Relaxed point defects in TaPdCu2Te4 (P-42m)

Each is one defect in a periodic cell, named by the atoms that it adds and removes. Nearby atoms may have rearranged, and its site needn't be the most stable one. Unless it was free, the lattice is the bulk crystal's, which may come from another functional.

One Te vacancy (Cu12Pd6Ta6Te23), relaxed in r2SCAN+rVV10:
47
Lattice="5.9047 5.9047 -5.981 0 0 -11.962 -11.8094 5.9047 -23.924" pbc="T T T"
Ta -5.966 11.744 -41.506
Te -7.355 10.301 -34.464
Pd -10.964 6.719 -33.373
Te -7.384 7.5 -31.449
Te -4.342 10.408 -31.159
Ta -11.74 5.936 -30.019
Cu -8.836 5.927 -30.003
Cu -5.926 8.866 -29.82
Te -10.253 7.435 -28.422
Te -4.354 7.408 -28.362
Pd -11.79 5.916 -26.851
Pd -5.986 5.92 -26.87
Te -4.326 10.435 -25.696
Te -1.464 7.403 -25.446
Te -7.563 7.452 -25.313
Cu -5.822 8.92 -24.085
Cu -5.968 3.013 -23.907
Cu -2.869 5.847 -23.923
Ta -5.867 5.964 -23.929
Cu -9.243 6.465 -23.399
Te -4.254 7.532 -22.512
Te 1.687 7.47 -22.489
Te -7.52 4.524 -22.431
Pd -5.818 5.973 -20.99
Pd 0.059 5.979 -20.97
Te -4.328 4.364 -19.475
Te -1.558 7.471 -19.459
Cu -5.857 2.94 -17.956
Ta -5.886 5.909 -17.971
Ta 0.009 5.922 -17.968
Cu -2.934 5.895 -17.936
Cu 2.958 5.902 -17.853
Te -1.489 4.303 -16.491
Te -7.464 4.371 -16.496
Te 1.49 7.49 -16.415
Pd 0.088 5.78 -14.925
Te -4.356 4.365 -13.466
Te 1.588 4.188 -13.346
Te -1.392 1.561 -13.216
Cu 3.065 5.923 -12.122
Ta 0.105 5.885 -11.962
Cu 0.584 2.548 -11.422
Te -1.371 4.276 -10.466
Te -1.342 1.538 -7.753
Te 1.609 4.427 -7.521
Cu 0.056 2.946 -6.091
Te 4.183 4.191 -4.406
